Relaxed structures from a DFT study of an adlayer of AlF on Rh(211)

They can include metastable forms and reference structures, such as a clean host or a free molecule. Learned potentials proposed many of the starting structures, and made any amorphous part.

A slab (Al7F7Rh72), relaxed in rev-vdW-DF2 with the first 36 atoms held:
86
Lattice="10.4379 0 0 -2.0876 10.227 0 0 0 25" pbc="T T F"
Rh 9.394 0.852 6
Rh 7.307 2.557 6
Rh 5.219 4.261 6
Rh 3.131 5.966 6
Rh 1.044 7.67 6
Rh -1.044 9.375 6
Rh 3.479 0 6.778
Rh 1.392 1.704 6.778
Rh -0.696 3.409 6.778
Rh 7.654 5.114 6.778
Rh 5.567 6.818 6.778
Rh 3.479 8.523 6.778
Rh 5.915 0.852 7.556
Rh 3.827 2.557 7.556
Rh 1.74 4.261 7.556
Rh -0.348 5.966 7.556
Rh 8.002 7.67 7.556
Rh 5.915 9.375 7.556
Rh 0 0 8.334
Rh 8.35 1.704 8.334
Rh 6.263 3.409 8.334
Rh 4.175 5.114 8.334
Rh 2.088 6.818 8.334
Rh 0 8.523 8.334
Rh 2.436 0.852 9.112
Rh 0.348 2.557 9.112
Rh 8.698 4.261 9.112
Rh 6.611 5.966 9.112
Rh 4.523 7.67 9.112
Rh 2.436 9.375 9.112
Rh 6.959 0 9.89
Rh 4.871 1.704 9.89
Rh 2.783 3.409 9.89
Rh 0.696 5.114 9.89
Rh -1.392 6.818 9.89
Rh 6.959 8.523 9.89
Rh 9.389 0.837 10.618
Rh 7.292 2.544 10.629
Rh 5.204 4.25 10.633
Rh 3.119 5.957 10.634
Rh 1.036 7.661 10.632
Rh -1.044 9.358 10.619
Rh 1.37 1.684 11.436
Rh 9.722 3.384 11.428
Rh 7.637 5.085 11.421
Rh 5.543 6.789 11.432
Rh 3.458 8.502 11.434
Rh 1.376 10.207 11.43
Rh 5.912 0.861 12.202
Rh 3.83 2.563 12.186
Rh 1.738 4.272 12.178
Rh -0.349 5.965 12.175
Rh 8.012 7.671 12.164
Rh 5.914 9.374 12.182
Rh 8.354 1.704 12.98
Rh 6.247 3.424 13.019
Rh 2.078 6.829 13.049
Rh 0.01 8.529 13.049
Rh -2.071 10.209 12.995
Rh 4.162 5.115 13.071
Rh 6.591 5.959 13.738
Rh 2.437 0.838 13.771
Rh 0.324 2.53 13.791
Rh 8.664 4.228 13.816
Rh 4.503 7.661 13.772
Rh 2.437 9.394 13.771
Rh 2.72 3.358 14.43
Rh 0.645 5.062 14.45
Rh 9.009 6.78 14.447
Rh 6.936 8.453 14.425
Rh 4.855 1.755 14.53
Rh 4.875 10.188 14.499
Al 9.326 0.666 15.098
Al 7.203 2.331 15.137
Al 2.949 5.862 15.245
Al -1.153 9.262 15.25
Al 5.134 4.244 15.298
Al 0.896 7.56 15.261
Al 8.295 4.8 16.194
F 0.116 0.264 16.402
F 2.222 7.094 16.42
F 0.154 8.784 16.434
F 6.474 4.748 16.495
F 4.102 5.261 16.485
F 8.098 2.915 16.608
F 8.987 5.375 17.593

A slab (Al8F8Rh72), relaxed in rev-vdW-DF2 with the first 36 atoms held:
88
Lattice="10.4379 0 0 -2.0876 10.227 0 0 0 25" pbc="T T F"
Rh 9.394 0.852 6
Rh 7.307 2.557 6
Rh 5.219 4.261 6
Rh 3.131 5.966 6
Rh 1.044 7.67 6
Rh -1.044 9.375 6
Rh 3.479 0 6.778
Rh 1.392 1.704 6.778
Rh -0.696 3.409 6.778
Rh 7.654 5.114 6.778
Rh 5.567 6.818 6.778
Rh 3.479 8.523 6.778
Rh 5.915 0.852 7.556
Rh 3.827 2.557 7.556
Rh 1.74 4.261 7.556
Rh -0.348 5.966 7.556
Rh 8.002 7.67 7.556
Rh 5.915 9.375 7.556
Rh 0 0 8.334
Rh 8.35 1.704 8.334
Rh 6.263 3.409 8.334
Rh 4.175 5.114 8.334
Rh 2.088 6.818 8.334
Rh 0 8.523 8.334
Rh 2.436 0.852 9.112
Rh 0.348 2.557 9.112
Rh 8.698 4.261 9.112
Rh 6.611 5.966 9.112
Rh 4.523 7.67 9.112
Rh 2.436 9.375 9.112
Rh 6.959 0 9.89
Rh 4.871 1.704 9.89
Rh 2.783 3.409 9.89
Rh 0.696 5.114 9.89
Rh -1.392 6.818 9.89
Rh 6.959 8.523 9.89
Rh 9.386 0.843 10.633
Rh 7.299 2.547 10.633
Rh 5.211 4.254 10.628
Rh 3.125 5.962 10.632
Rh 1.042 7.663 10.632
Rh -1.05 9.366 10.628
Rh 1.381 1.678 11.43
Rh 9.724 3.387 11.426
Rh 7.63 5.098 11.43
Rh 5.541 6.801 11.449
Rh 1.381 10.199 11.449
Rh 3.468 8.508 11.464
Rh 5.921 0.839 12.2
Rh 3.83 2.555 12.16
Rh 1.747 4.264 12.168
Rh -0.346 5.973 12.168
Rh 8 7.672 12.16
Rh 5.9 9.378 12.2
Rh -0.001 0.013 13.013
Rh 8.345 1.698 13.045
Rh 6.276 3.411 13.013
Rh 4.176 5.097 13.034
Rh 2.08 6.809 13.032
Rh -0.016 8.52 13.034
Rh 2.411 0.846 13.782
Rh 0.335 2.548 13.763
Rh 8.692 4.247 13.763
Rh 6.609 5.941 13.782
Rh 4.483 7.592 13.863
Rh 2.367 9.32 13.863
Rh 4.826 1.75 14.443
Rh 2.729 3.381 14.428
Rh 0.661 5.071 14.425
Rh 9.03 6.76 14.428
Rh 7.013 8.487 14.444
Rh 4.85 10.201 14.573
Al 9.318 0.764 15.255
Al 7.235 2.465 15.255
Al 5.142 4.15 15.257
Al 3.058 5.87 15.259
Al 0.965 7.58 15.259
Al -1.137 9.277 15.257
Al 4.969 0.034 16.11
Al 5.302 8.285 16.11
F 0.219 0.282 16.417
F 8.591 1.999 16.414
F 6.495 3.68 16.417
F 4.312 5.246 16.467
F 2.192 6.946 16.482
F 0.103 8.683 16.468
F 5.132 7.879 17.707
F 2.519 10.013 17.707

A slab (Al8F8Rh72), relaxed in rev-vdW-DF2 with the first 36 atoms held:
88
Lattice="10.4379 0 0 -2.0876 10.227 0 0 0 25" pbc="T T F"
Rh 9.394 0.852 6
Rh 7.307 2.557 6
Rh 5.219 4.261 6
Rh 3.131 5.966 6
Rh 1.044 7.67 6
Rh -1.044 9.375 6
Rh 3.479 0 6.778
Rh 1.392 1.704 6.778
Rh -0.696 3.409 6.778
Rh 7.654 5.114 6.778
Rh 5.567 6.818 6.778
Rh 3.479 8.523 6.778
Rh 5.915 0.852 7.556
Rh 3.827 2.557 7.556
Rh 1.74 4.261 7.556
Rh -0.348 5.966 7.556
Rh 8.002 7.67 7.556
Rh 5.915 9.375 7.556
Rh 0 0 8.334
Rh 8.35 1.704 8.334
Rh 6.263 3.409 8.334
Rh 4.175 5.114 8.334
Rh 2.088 6.818 8.334
Rh 0 8.523 8.334
Rh 2.436 0.852 9.112
Rh 0.348 2.557 9.112
Rh 8.698 4.261 9.112
Rh 6.611 5.966 9.112
Rh 4.523 7.67 9.112
Rh 2.436 9.375 9.112
Rh 6.959 0 9.89
Rh 4.871 1.704 9.89
Rh 2.783 3.409 9.89
Rh 0.696 5.114 9.89
Rh -1.392 6.818 9.89
Rh 6.959 8.523 9.89
Rh 9.39 0.846 10.631
Rh 7.302 2.549 10.632
Rh 5.211 4.252 10.629
Rh 3.124 5.96 10.632
Rh 1.038 7.665 10.631
Rh -1.051 9.366 10.633
Rh 9.735 3.389 11.441
Rh 7.641 5.086 11.434
Rh 5.543 6.799 11.434
Rh 3.461 8.511 11.44
Rh 1.374 1.68 11.458
Rh 1.371 10.205 11.458
Rh 5.91 0.852 12.188
Rh 3.825 2.554 12.171
Rh 1.741 4.257 12.188
Rh -0.343 5.965 12.165
Rh 8.004 7.672 12.174
Rh 5.913 9.38 12.165
Rh 8.344 1.711 13.021
Rh 6.263 3.41 13.027
Rh 4.176 5.113 13.027
Rh 2.095 6.813 13.02
Rh -0.01 8.513 13.036
Rh 8.343 10.216 13.036
Rh 2.418 0.831 13.792
Rh 8.676 4.251 13.776
Rh 6.6 5.952 13.769
Rh 4.517 7.647 13.776
Rh 0.295 2.499 13.865
Rh 2.39 9.311 13.865
Rh 9.004 6.777 14.431
Rh 6.926 8.473 14.431
Rh 4.841 1.704 14.467
Rh 2.788 3.38 14.468
Rh 0.652 5.13 14.46
Rh 4.896 10.187 14.461
Al 9.326 0.778 15.263
Al 7.208 2.445 15.253
Al 5.141 4.165 15.262
Al 3.042 5.846 15.253
Al 0.984 7.589 15.263
Al -1.154 9.24 15.256
Al 0.93 3.306 16.093
Al 3.052 10.096 16.093
F 6.477 3.671 16.421
F 4.389 5.376 16.421
F 0.14 0.152 16.464
F 8.498 1.925 16.458
F 2.274 7.007 16.457
F 0.121 8.691 16.465
F 0.715 3.037 17.711
F 2.826 9.835 17.711

A slab (Al8F8Rh72), relaxed in rev-vdW-DF2 with the first 36 atoms held:
88
Lattice="10.4379 0 0 -2.0876 10.227 0 0 0 25" pbc="T T F"
Rh 9.394 0.852 6
Rh 7.307 2.557 6
Rh 5.219 4.261 6
Rh 3.131 5.966 6
Rh 1.044 7.67 6
Rh -1.044 9.375 6
Rh 3.479 0 6.778
Rh 1.392 1.704 6.778
Rh -0.696 3.409 6.778
Rh 7.654 5.114 6.778
Rh 5.567 6.818 6.778
Rh 3.479 8.523 6.778
Rh 5.915 0.852 7.556
Rh 3.827 2.557 7.556
Rh 1.74 4.261 7.556
Rh -0.348 5.966 7.556
Rh 8.002 7.67 7.556
Rh 5.915 9.375 7.556
Rh 0 0 8.334
Rh 8.35 1.704 8.334
Rh 6.263 3.409 8.334
Rh 4.175 5.114 8.334
Rh 2.088 6.818 8.334
Rh 0 8.523 8.334
Rh 2.436 0.852 9.112
Rh 0.348 2.557 9.112
Rh 8.698 4.261 9.112
Rh 6.611 5.966 9.112
Rh 4.523 7.67 9.112
Rh 2.436 9.375 9.112
Rh 6.959 0 9.89
Rh 4.871 1.704 9.89
Rh 2.783 3.409 9.89
Rh 0.696 5.114 9.89
Rh -1.392 6.818 9.89
Rh 6.959 8.523 9.89
Rh 9.391 0.849 10.633
Rh 7.3 2.547 10.631
Rh 5.21 4.253 10.631
Rh 3.129 5.962 10.633
Rh 1.037 7.66 10.631
Rh -1.052 9.366 10.631
Rh 1.376 1.692 11.442
Rh 9.733 3.391 11.442
Rh 7.629 5.082 11.45
Rh 5.551 6.805 11.442
Rh 3.47 8.505 11.442
Rh 1.366 10.196 11.45
Rh 5.915 0.852 12.171
Rh 3.827 2.556 12.171
Rh 1.741 4.263 12.182
Rh -0.348 5.965 12.171
Rh 8.002 7.67 12.171
Rh 5.916 9.376 12.182
Rh 0.002 -0.001 13.02
Rh 8.349 1.707 13.02
Rh 6.254 3.398 13.042
Rh 4.177 5.113 13.02
Rh 2.086 6.82 13.02
Rh -0.009 8.512 13.042
Rh 2.426 0.83 13.783
Rh 8.678 4.247 13.783
Rh 6.601 5.943 13.783
Rh 2.416 9.361 13.782
Rh 0.299 2.497 13.861
Rh 4.474 7.611 13.861
Rh 4.834 1.659 14.439
Rh 9.009 6.773 14.439
Rh 6.924 0.006 14.459
Rh 2.796 3.376 14.458
Rh 0.661 5.12 14.458
Rh 6.971 8.49 14.458
Al 9.329 0.773 15.254
Al 7.211 2.443 15.261
Al 5.126 4.146 15.261
Al 3.066 5.886 15.254
Al 0.948 7.556 15.261
Al -1.137 9.259 15.261
Al 0.951 3.296 16.093
Al 5.126 8.408 16.092
F 6.44 3.627 16.435
F 0.178 8.741 16.435
F 0.177 0.196 16.456
F 8.506 1.917 16.457
F 4.352 5.31 16.456
F 2.243 7.03 16.456
F 0.739 3.037 17.713
F 4.914 8.145 17.712

A slab (Al8F8Rh72), relaxed in rev-vdW-DF2 with the first 36 atoms held:
88
Lattice="10.4379 0 0 -2.0876 10.227 0 0 0 25" pbc="T T F"
Rh 9.394 0.852 6
Rh 7.307 2.557 6
Rh 5.219 4.261 6
Rh 3.131 5.966 6
Rh 1.044 7.67 6
Rh -1.044 9.375 6
Rh 3.479 0 6.778
Rh 1.392 1.704 6.778
Rh -0.696 3.409 6.778
Rh 7.654 5.114 6.778
Rh 5.567 6.818 6.778
Rh 3.479 8.523 6.778
Rh 5.915 0.852 7.556
Rh 3.827 2.557 7.556
Rh 1.74 4.261 7.556
Rh -0.348 5.966 7.556
Rh 8.002 7.67 7.556
Rh 5.915 9.375 7.556
Rh 0 0 8.334
Rh 8.35 1.704 8.334
Rh 6.263 3.409 8.334
Rh 4.175 5.114 8.334
Rh 2.088 6.818 8.334
Rh 0 8.523 8.334
Rh 2.436 0.852 9.112
Rh 0.348 2.557 9.112
Rh 8.698 4.261 9.112
Rh 6.611 5.966 9.112
Rh 4.523 7.67 9.112
Rh 2.436 9.375 9.112
Rh 6.959 0 9.89
Rh 4.871 1.704 9.89
Rh 2.783 3.409 9.89
Rh 0.696 5.114 9.89
Rh -1.392 6.818 9.89
Rh 6.959 8.523 9.89
Rh 9.39 0.85 10.632
Rh 7.302 2.551 10.631
Rh 5.211 4.252 10.633
Rh 3.131 5.964 10.627
Rh 1.041 7.665 10.627
Rh -1.053 9.366 10.631
Rh 1.37 1.688 11.438
Rh 3.476 8.51 11.434
Rh 1.37 10.196 11.445
Rh 9.728 3.394 11.46
Rh 7.632 5.085 11.454
Rh 5.55 6.797 11.453
Rh 5.916 0.851 12.168
Rh 3.822 2.56 12.178
Rh 1.744 4.259 12.157
Rh -0.357 5.969 12.163
Rh 8.005 7.664 12.175
Rh 5.914 9.372 12.185
Rh -0.001 0 13.017
Rh 8.348 1.697 13.005
Rh 6.255 3.397 13.032
Rh 4.168 5.101 13.034
Rh 2.095 6.837 12.996
Rh -0.01 8.513 13.041
Rh 2.412 0.836 13.778
Rh 6.601 5.932 13.79
Rh 2.413 9.359 13.777
Rh 0.309 2.502 13.903
Rh 8.655 4.211 13.91
Rh 4.47 7.608 13.861
Rh 4.82 1.659 14.429
Rh 2.744 3.358 14.441
Rh 0.718 5.128 14.392
Rh 9.011 6.765 14.448
Rh 6.92 0.012 14.465
Rh 6.967 8.479 14.457
Al 9.311 0.724 15.242
Al 7.202 2.452 15.25
Al 5.105 4.128 15.253
Al 3.061 5.889 15.256
Al 0.95 7.559 15.253
Al -1.137 9.256 15.258
Al -0.395 3.763 16.008
Al 5.116 8.41 16.09
F 0.172 0.194 16.448
F 0.178 8.74 16.432
F 8.525 1.913 16.48
F 6.379 3.575 16.459
F 4.313 5.268 16.46
F 2.237 7.035 16.453
F -0.343 3.826 17.664
F 4.919 8.127 17.709

A slab (Al10F10Rh72), relaxed in rev-vdW-DF2 with the first 36 atoms held:
92
Lattice="10.4379 0 0 -2.0876 10.227 0 0 0 25" pbc="T T F"
Rh 9.394 0.852 6
Rh 7.307 2.557 6
Rh 5.219 4.261 6
Rh 3.131 5.966 6
Rh 1.044 7.67 6
Rh -1.044 9.375 6
Rh 3.479 0 6.778
Rh 1.392 1.704 6.778
Rh -0.696 3.409 6.778
Rh 7.654 5.114 6.778
Rh 5.567 6.818 6.778
Rh 3.479 8.523 6.778
Rh 5.915 0.852 7.556
Rh 3.827 2.557 7.556
Rh 1.74 4.261 7.556
Rh -0.348 5.966 7.556
Rh 8.002 7.67 7.556
Rh 5.915 9.375 7.556
Rh 0 0 8.334
Rh 8.35 1.704 8.334
Rh 6.263 3.409 8.334
Rh 4.175 5.114 8.334
Rh 2.088 6.818 8.334
Rh 0 8.523 8.334
Rh 2.436 0.852 9.112
Rh 0.348 2.557 9.112
Rh 8.698 4.261 9.112
Rh 6.611 5.966 9.112
Rh 4.523 7.67 9.112
Rh 2.436 9.375 9.112
Rh 6.959 0 9.89
Rh 4.871 1.704 9.89
Rh 2.783 3.409 9.89
Rh 0.696 5.114 9.89
Rh -1.392 6.818 9.89
Rh 6.959 8.523 9.89
Rh 9.39 0.844 10.636
Rh 7.299 2.55 10.637
Rh 5.205 4.244 10.617
Rh 3.127 5.957 10.636
Rh 1.037 7.664 10.636
Rh -1.058 9.358 10.617
Rh 1.389 1.691 11.431
Rh 9.734 3.399 11.426
Rh 7.642 5.109 11.431
Rh 5.565 6.805 11.431
Rh 3.471 8.512 11.426
Rh 1.379 10.222 11.431
Rh 5.922 0.848 12.211
Rh 3.823 2.551 12.228
Rh 1.735 4.268 12.211
Rh -0.34 5.962 12.211
Rh 7.998 7.665 12.228
Rh 5.91 9.381 12.211
Rh 8.355 1.71 13.025
Rh 6.238 3.432 12.98
Rh 4.202 5.094 12.98
Rh 2.092 6.824 13.025
Rh -0.024 8.545 12.98
Rh -2.061 10.207 12.98
Rh 2.408 0.818 13.78
Rh 0.328 2.534 13.77
Rh 8.68 4.237 13.769
Rh 6.583 5.932 13.78
Rh 4.503 7.647 13.769
Rh 2.417 9.35 13.769
Rh 4.864 1.677 14.531
Rh 2.758 3.396 14.531
Rh 9.039 6.791 14.531
Rh 6.934 8.51 14.531
Rh 6.975 0.02 14.584
Rh 0.712 5.133 14.584
Al 9.436 0.642 15.134
Al 7.092 2.556 15.134
Al 3.173 5.755 15.134
Al 0.83 7.67 15.134
Al 0.799 2.911 16.159
Al 8.955 4.773 16.159
Al 4.974 8.024 16.159
Al 2.693 9.887 16.159
Al 3.479 2.13 16.423
Al 7.654 7.243 16.423
F -0.254 1.367 16.629
F 7.654 3.433 16.629
F 3.922 6.481 16.629
F 1.392 8.548 16.629
F -0.293 3.901 17.259
F 3.882 9.015 17.259
F 4.033 0.738 17.486
F 2.004 2.393 17.486
F 8.208 5.851 17.486
F 6.18 7.507 17.486

A slab (Al10F10Rh72), relaxed in rev-vdW-DF2 with the first 36 atoms held:
92
Lattice="10.4379 0 0 -2.0876 10.227 0 0 0 25" pbc="T T F"
Rh 9.394 0.852 6
Rh 7.307 2.557 6
Rh 5.219 4.261 6
Rh 3.131 5.966 6
Rh 1.044 7.67 6
Rh -1.044 9.375 6
Rh 3.479 0 6.778
Rh 1.392 1.704 6.778
Rh -0.696 3.409 6.778
Rh 7.654 5.114 6.778
Rh 5.567 6.818 6.778
Rh 3.479 8.523 6.778
Rh 5.915 0.852 7.556
Rh 3.827 2.557 7.556
Rh 1.74 4.261 7.556
Rh -0.348 5.966 7.556
Rh 8.002 7.67 7.556
Rh 5.915 9.375 7.556
Rh 0 0 8.334
Rh 8.35 1.704 8.334
Rh 6.263 3.409 8.334
Rh 4.175 5.114 8.334
Rh 2.088 6.818 8.334
Rh 0 8.523 8.334
Rh 2.436 0.852 9.112
Rh 0.348 2.557 9.112
Rh 8.698 4.261 9.112
Rh 6.611 5.966 9.112
Rh 4.523 7.67 9.112
Rh 2.436 9.375 9.112
Rh 6.959 0 9.89
Rh 4.871 1.704 9.89
Rh 2.783 3.409 9.89
Rh 0.696 5.114 9.89
Rh -1.392 6.818 9.89
Rh 6.959 8.523 9.89
Rh 9.382 0.852 10.627
Rh 7.306 2.551 10.649
Rh 5.217 4.248 10.615
Rh 3.128 5.949 10.63
Rh 1.034 7.666 10.632
Rh -1.063 9.374 10.639
Rh 3.455 0.002 11.447
Rh -0.693 3.394 11.436
Rh 7.645 5.106 11.434
Rh 5.564 6.809 11.428
Rh 3.47 8.513 11.417
Rh 1.394 1.688 11.458
Rh 5.917 0.849 12.191
Rh 3.825 2.54 12.217
Rh 1.729 4.249 12.221
Rh -0.341 5.96 12.211
Rh 8.005 7.662 12.208
Rh 5.904 9.386 12.198
Rh 10.398 0.014 12.987
Rh 8.366 1.693 13.037
Rh 6.238 3.425 13.003
Rh 4.205 5.09 12.962
Rh 2.103 6.818 12.976
Rh -0.012 8.541 12.988
Rh 0.316 2.518 13.804
Rh 8.689 4.234 13.765
Rh 6.596 5.947 13.752
Rh 4.473 7.626 13.794
Rh 2.431 9.353 13.752
Rh 2.344 0.743 14.064
Rh 4.883 1.66 14.515
Rh 2.817 3.401 14.505
Rh 6.896 8.473 14.495
Rh 4.866 10.208 14.516
Rh 0.729 5.175 14.574
Rh 9.029 6.837 14.558
Al 7.168 2.512 15.133
Al 3.242 5.74 15.146
Al 0.945 7.592 15.109
Al -1.321 9.45 15.19
Al 0.918 3.304 16.104
Al 2.797 9.794 16.145
Al 3.101 1.686 16.225
Al 8.911 4.827 16.162
Al 5.084 7.938 16.179
F 7.592 3.518 16.61
Al 7.872 7.503 16.604
F 1.588 8.36 16.62
F 4.072 6.4 16.654
F -1.597 8.97 17.093
F -0.385 3.832 17.262
F 4.005 8.981 17.254
F 3.939 0.573 17.404
F 1.735 2.21 17.359
F 8.354 5.981 17.521
F 6.311 7.608 17.538

A slab (Al10F10Rh72), relaxed in rev-vdW-DF2 with the first 36 atoms held:
92
Lattice="10.4379 0 0 -2.0876 10.227 0 0 0 25" pbc="T T F"
Rh 9.394 0.852 6
Rh 7.307 2.557 6
Rh 5.219 4.261 6
Rh 3.131 5.966 6
Rh 1.044 7.67 6
Rh -1.044 9.375 6
Rh 3.479 0 6.778
Rh 1.392 1.704 6.778
Rh -0.696 3.409 6.778
Rh 7.654 5.114 6.778
Rh 5.567 6.818 6.778
Rh 3.479 8.523 6.778
Rh 5.915 0.852 7.556
Rh 3.827 2.557 7.556
Rh 1.74 4.261 7.556
Rh -0.348 5.966 7.556
Rh 8.002 7.67 7.556
Rh 5.915 9.375 7.556
Rh 0 0 8.334
Rh 8.35 1.704 8.334
Rh 6.263 3.409 8.334
Rh 4.175 5.114 8.334
Rh 2.088 6.818 8.334
Rh 0 8.523 8.334
Rh 2.436 0.852 9.112
Rh 0.348 2.557 9.112
Rh 8.698 4.261 9.112
Rh 6.611 5.966 9.112
Rh 4.523 7.67 9.112
Rh 2.436 9.375 9.112
Rh 6.959 0 9.89
Rh 4.871 1.704 9.89
Rh 2.783 3.409 9.89
Rh 0.696 5.114 9.89
Rh -1.392 6.818 9.89
Rh 6.959 8.523 9.89
Rh 9.382 0.854 10.622
Rh 7.293 2.559 10.619
Rh 5.228 4.251 10.633
Rh 3.14 5.953 10.627
Rh 1.039 7.655 10.627
Rh -1.056 9.368 10.622
Rh 1.383 1.69 11.437
Rh 9.744 3.386 11.425
Rh 3.483 8.499 11.437
Rh 1.382 10.211 11.415
Rh 7.639 5.104 11.46
Rh 5.552 6.807 11.471
Rh 5.906 0.858 12.192
Rh 3.823 2.554 12.178
Rh 1.73 4.261 12.198
Rh -0.352 5.959 12.223
Rh 7.992 7.669 12.211
Rh 5.902 9.366 12.204
Rh 10.421 0.021 12.975
Rh 8.312 1.725 12.961
Rh 6.272 3.39 13.036
Rh 4.204 5.091 13.02
Rh 2.107 6.806 12.967
Rh -0.003 8.522 12.966
Rh 2.417 0.786 13.804
Rh 0.314 2.509 13.849
Rh 8.715 4.23 13.772
Rh 6.609 5.945 13.842
Rh 2.391 9.327 13.757
Rh 4.452 7.599 13.992
Rh 2.775 3.334 14.45
Rh 4.842 1.686 14.489
Rh 6.944 8.575 14.523
Rh 4.789 10.203 14.473
Rh 0.747 5.116 14.563
Rh -1.385 6.878 14.552
Al 9.064 0.881 15.118
Al 0.97 7.533 15.147
Al -1.207 9.313 15.14
Al 3.133 5.753 15.173
Al 5.326 4.057 15.309
Al 8.094 5.138 15.964
Al 2.661 9.886 16.149
Al 2.382 1.499 16.164
Al -0.015 3.311 16.158
Al 5.217 8.271 16.276
F 4.269 5.121 16.473
F 9.347 1.815 16.644
F 6.668 4.232 16.623
F 1.53 8.427 16.643
F 1.279 0.029 16.658
F 3.692 0.753 17.225
F 1.322 2.582 17.228
F 9.263 4.33 17.17
F 3.906 9.207 17.265
F 5.855 7.414 17.568

A slab (Al12F12Rh72), relaxed in rev-vdW-DF2 with the first 36 atoms held:
96
Lattice="10.4379 0 0 -2.0876 10.227 0 0 0 25" pbc="T T F"
Rh 9.394 0.852 6
Rh 7.307 2.557 6
Rh 5.219 4.261 6
Rh 3.131 5.966 6
Rh 1.044 7.67 6
Rh -1.044 9.375 6
Rh 3.479 0 6.778
Rh 1.392 1.704 6.778
Rh -0.696 3.409 6.778
Rh 7.654 5.114 6.778
Rh 5.567 6.818 6.778
Rh 3.479 8.523 6.778
Rh 5.915 0.852 7.556
Rh 3.827 2.557 7.556
Rh 1.74 4.261 7.556
Rh -0.348 5.966 7.556
Rh 8.002 7.67 7.556
Rh 5.915 9.375 7.556
Rh 0 0 8.334
Rh 8.35 1.704 8.334
Rh 6.263 3.409 8.334
Rh 4.175 5.114 8.334
Rh 2.088 6.818 8.334
Rh 0 8.523 8.334
Rh 2.436 0.852 9.112
Rh 0.348 2.557 9.112
Rh 8.698 4.261 9.112
Rh 6.611 5.966 9.112
Rh 4.523 7.67 9.112
Rh 2.436 9.375 9.112
Rh 6.959 0 9.89
Rh 4.871 1.704 9.89
Rh 2.783 3.409 9.89
Rh 0.696 5.114 9.89
Rh -1.392 6.818 9.89
Rh 6.959 8.523 9.89
Rh 9.384 0.84 10.621
Rh 7.297 2.545 10.621
Rh 5.209 4.249 10.621
Rh 3.122 5.954 10.621
Rh 1.034 7.658 10.621
Rh -1.054 9.363 10.621
Rh 1.385 1.696 11.423
Rh 9.735 3.401 11.423
Rh 7.648 5.106 11.423
Rh 5.561 6.81 11.423
Rh 3.473 8.514 11.422
Rh 1.385 10.219 11.423
Rh 5.916 0.854 12.225
Rh 3.829 2.558 12.224
Rh 1.741 4.263 12.224
Rh -0.346 5.967 12.224
Rh 8.004 7.672 12.225
Rh 5.916 9.377 12.224
Rh 0.006 0.007 12.995
Rh 8.356 1.711 12.996
Rh 6.268 3.416 12.996
Rh 4.181 5.12 12.995
Rh 2.093 6.825 12.996
Rh 0.006 8.529 12.996
Rh 8.685 4.245 13.749
Rh 4.509 7.654 13.75
Rh 2.422 9.358 13.749
Rh 2.421 0.835 13.751
Rh 0.334 2.54 13.75
Rh 6.597 5.949 13.751
Rh 4.853 1.682 14.615
Rh 2.766 3.387 14.614
Rh 0.678 5.091 14.615
Rh 9.028 6.796 14.615
Rh 6.941 8.501 14.614
Rh 4.853 10.205 14.615
Al 9.281 0.714 15.128
Al 7.193 2.418 15.127
Al 5.106 4.123 15.127
Al 3.019 5.827 15.128
Al 0.93 7.532 15.127
Al -1.156 9.236 15.127
Al 2.859 1.371 16.22
Al 0.772 3.076 16.219
Al 9.123 4.78 16.22
Al 7.034 6.484 16.22
Al 4.946 8.189 16.219
Al 2.86 9.894 16.221
F 9.995 1.587 16.551
F 7.906 3.29 16.551
F 5.818 4.995 16.553
F 3.732 6.701 16.551
F 1.643 8.404 16.551
F -0.445 10.108 16.553
F 3.966 0.597 17.448
F 1.88 2.301 17.446
F -0.208 4.006 17.448
F 8.142 5.711 17.448
F 6.055 7.415 17.446
F 3.967 9.119 17.448
